Relaxed structures: Cmcm ZrSi2(010) on P43212 SiO2(001)

4 cells of ZrSi2(010) on 1 of SiO2(001), with [100] along [100]; the film is strained by +2.6% and +2.1% in the plane and −1.5% along its normal. The learned potential PET-MAD placed the film on the substrate, for up to three pairs of terminations. DFT then relaxed up to 6 Å on each side of the interface, with the rest of the substrate held and the rest of the film rigid, and the same atoms of each slab alone.

The interface (54 O, 59 Si and 16 Zr atoms), relaxed in r2SCAN+rVV10:
129
Lattice="7.5179 0 0 0 7.5179 0 0 0 46.08" pbc="T T F"
O 5.375 6.281 6.663
O 0.592 6.908 7.039
Si 6.454 6.85 7.578
Si 1.914 6.713 7.847
O 6.214 0.906 8.109
O 0.964 2.485 8.067
O 2.803 0.404 8.308
O 2.409 5.284 8.269
Si 7.017 2.239 8.402
O 6.764 6.007 8.991
O 6.081 3.348 9.066
O 3.204 2.929 9.283
Si 2.874 1.401 9.613
Si 3.009 4.482 9.581
Si 6.018 4.818 9.781
O 4.439 5.111 9.991
O 4.156 0.876 10.441
O 1.549 1.097 10.504
O 1.935 4.715 10.752
O 6.809 4.719 11.193
O 6.627 0.901 11.316
Si 0.643 0.648 11.77
Si 5.066 0.898 11.755
Si 0.752 5.071 11.792
O 0.88 6.628 12.195
O 4.783 2.212 12.647
O 4.701 7.082 12.572
O 1.024 1.547 13.042
O 0.942 4.195 13.117
O 4.639 4.649 13.493
Si 1.319 2.858 13.928
Si 4.401 3.117 13.919
Si 4.659 6.199 13.909
O 2.869 2.878 14.344
O 3.323 6.575 14.721
O 5.971 6.494 14.795
O 5.306 2.735 15.191
O 0.436 2.817 15.265
O 0.89 6.638 15.642
Si 6.617 2.44 16.077
Si 2.44 6.617 16.058
Si 6.876 6.876 16.067
O 6.638 0.89 16.492
O 2.817 0.436 16.869
O 2.735 5.306 16.944
O 6.494 5.971 17.339
O 6.575 3.323 17.414
O 2.878 2.869 17.791
Si 2.858 1.319 18.206
Si 3.117 4.401 18.216
Si 6.199 4.659 18.226
O 4.649 4.639 18.641
O 4.195 0.942 19.018
O 1.547 1.024 19.093
O 2.212 4.783 19.488
O 7.082 4.701 19.563
O 6.628 0.88 19.94
Si 5.068 0.78 20.345
Si 0.65 0.652 20.37
Si 0.902 5.085 20.373
O 0.906 6.638 20.775
O 4.629 6.873 20.978
O 4.735 1.979 21.368
O 1.081 1.572 21.627
O 0.933 4.213 21.725
O 4.955 4.485 22.074
Si 4.893 6.074 22.355
Si 1.369 2.884 22.521
Si 4.486 3.019 22.559
O 6.34 6.653 22.83
O 2.919 3.009 22.952
O 3.777 6.358 23.465
O 5.354 2.578 23.855
O 0.489 2.785 23.875
O 1.241 6.596 23.924
Si 7.19 6.681 24.191
Si 6.702 2.335 24.718
Si 2.711 6.552 24.695
O 6.831 0.626 24.952
O 2.912 0.635 25.142
O 6.683 5.477 25.137
Zr 2.931 1.08 27.017
Zr 6.682 4.81 26.986
Zr 6.694 1.102 27.142
Zr 2.917 4.902 27.093
Si 1.085 2.977 27.663
Si 4.766 2.977 27.679
Si 1.03 6.729 27.771
Si 4.82 6.729 27.761
Si 1.038 1.105 29.282
Si 4.809 1.1 29.287
Si 1.071 4.84 29.255
Si 4.773 4.845 29.259
Zr 2.922 2.962 30.076
Zr 6.685 2.992 30.07
Zr 2.924 6.749 30.078
Zr 6.683 6.709 30.063
Si 2.921 1.097 32.193
Si 6.68 1.097 32.193
Si 1.045 2.973 32.2
Si 4.804 2.973 32.2
Si 2.921 4.856 32.193
Si 6.68 4.856 32.193
Si 1.045 6.732 32.2
Si 4.804 6.732 32.2
Zr 1.042 1.094 34.313
Zr 4.801 1.094 34.313
Zr 1.042 4.853 34.313
Zr 4.801 4.853 34.313
Si 2.923 2.974 35.08
Si 6.682 2.974 35.08
Si 2.923 6.732 35.08
Si 6.682 6.732 35.08
Si 2.921 1.091 36.625
Si 6.68 1.091 36.625
Si 2.921 4.85 36.625
Si 6.68 4.85 36.625
Zr 1.04 2.97 37.337
Zr 4.799 2.97 37.337
Zr 1.04 6.729 37.337
Zr 4.799 6.729 37.337
Si 1.046 1.097 39.478
Si 4.805 1.097 39.478
Si 2.917 2.965 39.48
Si 6.676 2.965 39.48
Si 1.046 4.856 39.478
Si 4.805 4.856 39.478
Si 2.917 6.724 39.48
Si 6.676 6.724 39.48

The strained slab of Cmcm ZrSi2(010) alone (32 Si and 16 Zr atoms), relaxed in r2SCAN+rVV10:
48
Lattice="7.5179 0 0 0 7.5179 0 0 0 25.6" pbc="T T F"
Si 4.811 2.938 5.968
Si 1.052 6.697 6.348
Zr 2.96 1.084 6.615
Zr 6.662 1.084 6.615
Zr 2.959 4.791 6.615
Zr 6.663 4.79 6.615
Si 1.052 2.937 7.267
Si 4.811 6.696 7.291
Si 1.052 0.937 8.606
Si 4.811 1.198 8.615
Si 4.811 4.673 8.614
Si 1.052 4.935 8.607
Zr 2.849 2.936 9.542
Zr 6.773 2.936 9.542
Zr 3.004 6.695 9.528
Zr 6.618 6.695 9.528
Si 2.929 1.058 11.638
Si 6.688 1.058 11.638
Si 1.053 2.934 11.644
Si 4.812 2.934 11.644
Si 2.929 4.817 11.638
Si 6.688 4.817 11.638
Si 1.053 6.693 11.644
Si 4.812 6.693 11.644
Zr 1.05 1.055 13.757
Zr 4.809 1.055 13.757
Zr 1.05 4.814 13.757
Zr 4.809 4.814 13.757
Si 2.931 2.934 14.524
Si 6.69 2.934 14.524
Si 2.931 6.693 14.524
Si 6.69 6.693 14.524
Si 2.929 1.052 16.07
Si 6.688 1.052 16.07
Si 2.929 4.811 16.07
Si 6.688 4.811 16.07
Zr 1.048 2.931 16.781
Zr 4.807 2.931 16.781
Zr 1.048 6.69 16.781
Zr 4.807 6.69 16.781
Si 1.054 1.058 18.922
Si 4.813 1.058 18.922
Si 2.925 2.926 18.924
Si 6.684 2.926 18.924
Si 1.054 4.817 18.922
Si 4.813 4.817 18.922
Si 2.925 6.685 18.924
Si 6.684 6.685 18.924

The interface (54 O, 59 Si and 16 Zr atoms), relaxed in r2SCAN+rVV10:
129
Lattice="7.5179 0 0 0 7.5179 0 0 0 48" pbc="T T F"
O 5.362 2.46 7.43
O 1.408 6.568 7.736
O 4.327 6.55 7.751
Si 3.007 6.715 8.504
Si 6.203 2.048 8.606
Si 0.092 6.738 8.557
O 6.999 0.648 8.834
O 2.707 0.671 9.198
O 6.93 5.551 9.312
O 2.679 5.613 9.709
O 6.626 2.971 9.85
O 2.98 3.033 10.295
Si 6.444 4.473 10.453
Si 2.875 1.45 10.578
Si 3.311 4.554 10.727
O 4.925 4.738 10.884
O 4.233 0.964 11.33
O 1.582 1.106 11.487
O 7.46 4.637 11.678
O 2.582 4.826 12.155
O 6.636 0.861 12.271
Si 0.655 0.649 12.714
Si 5.082 0.899 12.699
Si 1.095 5.084 12.735
O 0.88 6.628 13.136
O 4.701 7.082 13.513
O 4.783 2.212 13.588
O 1.024 1.547 13.983
O 0.942 4.195 14.057
O 4.639 4.649 14.434
Si 4.659 6.199 14.85
Si 1.319 2.858 14.869
Si 4.401 3.117 14.859
O 2.869 2.878 15.285
O 5.971 6.494 15.736
O 3.323 6.575 15.661
O 5.306 2.735 16.131
O 0.436 2.817 16.206
O 0.89 6.638 16.583
Si 6.617 2.44 17.018
Si 2.44 6.617 16.999
Si 6.876 6.876 17.008
O 6.638 0.89 17.433
O 2.817 0.436 17.81
O 2.735 5.306 17.885
O 6.494 5.971 18.28
O 6.575 3.323 18.355
O 2.878 2.869 18.732
Si 2.858 1.319 19.147
Si 3.117 4.401 19.157
Si 6.199 4.659 19.167
O 4.649 4.639 19.582
O 4.195 0.942 19.959
O 1.547 1.024 20.034
O 2.212 4.783 20.429
O 7.082 4.701 20.504
O 6.628 0.88 20.881
Si 0.646 0.655 21.306
Si 5.086 1.12 21.282
Si 0.9 5.092 21.312
O 0.875 6.64 21.736
O 4.823 2.651 21.773
O 4.654 0.041 22.404
O 1.079 1.585 22.542
O 0.961 4.221 22.663
O 4.574 5.006 23.075
Si 4.511 3.397 23.173
Si 1.474 2.885 23.401
Si 4.563 6.532 23.647
O 3.053 2.939 23.694
O 5.625 2.798 24.178
O 3.244 6.895 24.486
O 5.864 6.707 24.596
O 0.718 2.772 24.822
Si 6.717 2.758 25.338
O 0.805 6.935 25.303
Si 6.811 7.118 25.837
Si 2.36 6.772 25.872
O 6.536 1.294 26.112
O 6.467 3.983 26.339
O 2.512 5.147 26.27
Zr 2.63 4.675 28.143
Zr 6.417 4.717 28.163
Zr 2.645 0.848 28.274
Zr 6.402 0.826 28.285
Si 4.517 2.768 28.831
Si 0.779 2.76 28.867
Si 0.794 6.538 28.893
Si 4.503 6.528 28.869
Si 0.797 0.896 30.431
Si 4.503 0.897 30.414
Si 0.769 4.646 30.421
Si 4.528 4.643 30.407
Zr 2.648 2.787 31.228
Zr 6.408 2.767 31.198
Zr 2.649 6.516 31.222
Zr 6.406 6.536 31.211
Si 2.647 0.893 33.34
Si 6.406 0.893 33.34
Si 0.771 2.77 33.346
Si 4.53 2.77 33.346
Si 2.647 4.652 33.34
Si 6.406 4.652 33.34
Si 0.771 6.529 33.346
Si 4.53 6.529 33.346
Zr 0.768 0.891 35.459
Zr 4.527 0.891 35.459
Zr 0.768 4.65 35.459
Zr 4.527 4.65 35.459
Si 2.649 2.77 36.227
Si 6.408 2.77 36.227
Si 2.649 6.529 36.227
Si 6.408 6.529 36.227
Si 2.647 0.888 37.772
Si 6.406 0.888 37.772
Si 2.647 4.647 37.772
Si 6.406 4.647 37.772
Zr 0.765 2.766 38.483
Zr 4.524 2.766 38.483
Zr 0.765 6.525 38.483
Zr 4.524 6.525 38.483
Si 0.771 0.893 40.625
Si 4.53 0.893 40.625
Si 2.642 2.761 40.626
Si 6.401 2.761 40.626
Si 0.771 4.652 40.625
Si 4.53 4.652 40.625
Si 2.642 6.52 40.626
Si 6.401 6.52 40.626

The interface (54 O, 59 Si and 16 Zr atoms), relaxed in r2SCAN+rVV10:
129
Lattice="7.5179 0 0 0 7.5179 0 0 0 46.08" pbc="T T F"
O 5.375 6.281 6.826
O 0.592 6.908 7.202
Si 6.454 6.85 7.741
Si 1.914 6.713 8.01
O 0.964 2.485 8.23
O 6.214 0.906 8.273
O 2.409 5.284 8.433
O 2.803 0.404 8.471
Si 7.017 2.239 8.566
O 6.081 3.348 9.229
O 6.764 6.007 9.154
O 3.204 2.929 9.446
Si 3.009 4.482 9.744
Si 2.874 1.401 9.777
Si 6.018 4.818 9.944
O 4.439 5.111 10.154
O 4.156 0.876 10.604
O 1.549 1.097 10.667
O 1.935 4.715 10.915
O 6.809 4.719 11.356
O 6.627 0.901 11.48
Si 0.643 0.648 11.933
Si 5.066 0.898 11.918
Si 0.752 5.071 11.955
O 0.88 6.628 12.358
O 4.701 7.082 12.735
O 4.783 2.212 12.81
O 1.024 1.547 13.205
O 0.942 4.195 13.28
O 4.639 4.649 13.657
Si 1.319 2.858 14.091
Si 4.401 3.117 14.082
Si 4.659 6.199 14.072
O 2.869 2.878 14.507
O 3.323 6.575 14.884
O 5.971 6.494 14.959
O 5.306 2.735 15.354
O 0.436 2.817 15.428
O 0.89 6.638 15.806
Si 6.617 2.44 16.24
Si 2.44 6.617 16.221
Si 6.876 6.876 16.231
O 6.638 0.89 16.656
O 2.817 0.436 17.033
O 2.735 5.306 17.107
O 6.494 5.971 17.503
O 6.575 3.323 17.577
O 2.878 2.869 17.954
Si 2.858 1.319 18.37
Si 3.117 4.401 18.379
Si 6.199 4.659 18.389
O 4.649 4.639 18.804
O 4.195 0.942 19.181
O 1.547 1.024 19.256
O 7.082 4.701 19.726
O 2.212 4.783 19.651
O 6.628 0.88 20.103
Si 0.644 0.645 20.522
Si 5.077 0.652 20.489
Si 0.906 5.07 20.54
O 0.891 6.629 20.934
O 4.848 6.65 20.977
O 4.579 1.621 21.672
O 1.034 1.568 21.772
O 4.525 4.205 21.832
O 1.014 4.188 21.876
Si 4.91 5.703 22.276
Si 1.281 2.845 22.714
Si 4.298 2.842 22.665
O 6.426 5.633 22.858
O 2.798 2.821 23.241
O 3.887 6.225 23.408
O 6.597 0.511 23.66
O 1.322 6.648 23.753
Si 7.233 6.559 23.9
O 0.349 2.791 24.04
O 5.263 2.781 23.959
Si 6.542 1.918 24.493
Si 2.755 6.499 24.536
O 3.191 0.476 25.173
O 6.969 5.978 25.393
Si 2.652 5.19 26.483
Si 2.681 1.333 26.56
Si 6.394 1.426 26.736
Si 6.422 5.196 26.794
Zr 0.792 3.26 27.432
Zr 4.523 3.301 27.425
Zr 0.743 7.037 27.49
Zr 4.483 7.062 27.474
Si 0.773 1.402 29.547
Si 4.529 1.418 29.546
Si 2.667 3.296 29.512
Si 6.424 3.292 29.529
Si 0.785 5.162 29.548
Si 4.514 5.186 29.546
Si 2.649 7.049 29.538
Si 6.401 7.071 29.542
Zr 2.655 1.414 31.709
Zr 6.413 1.414 31.709
Zr 2.655 5.173 31.709
Zr 6.413 5.173 31.709
Si 0.776 3.294 32.476
Si 4.535 3.294 32.476
Si 0.776 7.053 32.476
Si 4.535 7.053 32.476
Si 0.778 1.416 34.004
Si 4.537 1.416 34.004
Si 0.778 5.175 34.004
Si 4.537 5.175 34.004
Zr 2.656 3.296 34.774
Zr 6.415 3.296 34.774
Zr 2.656 7.055 34.774
Zr 6.415 7.055 34.774
Si 2.656 1.417 36.914
Si 6.415 1.417 36.914
Si 0.78 3.297 36.92
Si 4.539 3.297 36.92
Si 2.656 5.175 36.914
Si 6.415 5.175 36.914
Si 0.78 7.056 36.92
Si 4.539 7.056 36.92
Zr 0.776 1.413 39.019
Zr 4.535 1.413 39.019
Zr 0.776 5.172 39.019
Zr 4.535 5.172 39.019
Si 2.655 3.291 39.489
Si 6.414 3.291 39.489
Si 2.655 7.05 39.489
Si 6.414 7.05 39.489

The strained slab of Cmcm ZrSi2(010) alone (32 Si and 16 Zr atoms), relaxed in r2SCAN+rVV10:
48
Lattice="7.5179 0 0 0 7.5179 0 0 0 25.6" pbc="T T F"
Si 2.668 1.332 6.587
Si 6.427 1.333 6.596
Si 2.668 5.091 6.599
Si 6.427 5.091 6.594
Zr 0.789 3.211 7.034
Zr 4.547 3.211 7.034
Zr 0.789 6.972 7.034
Zr 4.548 6.972 7.034
Si 0.79 1.333 9.146
Si 4.548 1.333 9.146
Si 2.669 3.212 9.141
Si 6.427 3.212 9.142
Si 0.79 5.093 9.148
Si 4.548 5.092 9.148
Si 2.669 6.973 9.141
Si 6.427 6.973 9.142
Zr 2.668 1.333 11.281
Zr 6.427 1.333 11.281
Zr 2.668 5.092 11.281
Zr 6.427 5.092 11.281
Si 0.79 3.212 12.049
Si 4.549 3.212 12.049
Si 0.79 6.971 12.049
Si 4.549 6.971 12.049
Si 0.791 1.334 13.577
Si 4.55 1.334 13.577
Si 0.791 5.093 13.577
Si 4.55 5.093 13.577
Zr 2.67 3.215 14.346
Zr 6.429 3.215 14.346
Zr 2.67 6.974 14.346
Zr 6.429 6.974 14.346
Si 2.669 1.335 16.486
Si 6.428 1.335 16.486
Si 0.793 3.216 16.493
Si 4.552 3.216 16.493
Si 2.669 5.094 16.486
Si 6.428 5.094 16.486
Si 0.793 6.974 16.493
Si 4.552 6.974 16.493
Zr 0.789 1.332 18.592
Zr 4.548 1.332 18.592
Zr 0.789 5.091 18.592
Zr 4.548 5.091 18.592
Si 2.669 3.21 19.061
Si 6.428 3.21 19.061
Si 2.669 6.969 19.061
Si 6.428 6.969 19.061
